Relaxed point defects in MgAl2TeSb2 (Imm2)

Each is one defect in a periodic cell, named by the atoms that it adds and removes. Nearby atoms may have rearranged, and its site needn't be the most stable one. Unless it was free, the lattice is the bulk crystal's, which may come from another functional.

One interstitial H atom (Al4HMg2Sb4Te2, net moment 0.8 μB), relaxed in r2SCAN+rVV10 with the lattice free:
13
Lattice="-2.2338 6.3535 3.1165 2.2081 6.4477 -3.3355 -4.4561 0.1113 -6.462" pbc="T T T"
Al -4.416 4.315 -6.592
Sb -2.24 8.721 -5.314
Sb -2.298 4.51 -4.965
Al -2.194 2.296 -3.411
Mg -6.619 6.56 -3.395
Mg -2.363 6.794 -3.094
Al -2.286 9.927 -2.94
H -2.31 8.491 -2.099
Sb 0.049 10.686 -1.961
Sb 0.005 2.222 -1.87
Te 0.031 6.392 -1.676
Te -4.584 6.312 -1.539
Al -0.028 8.656 -0.261
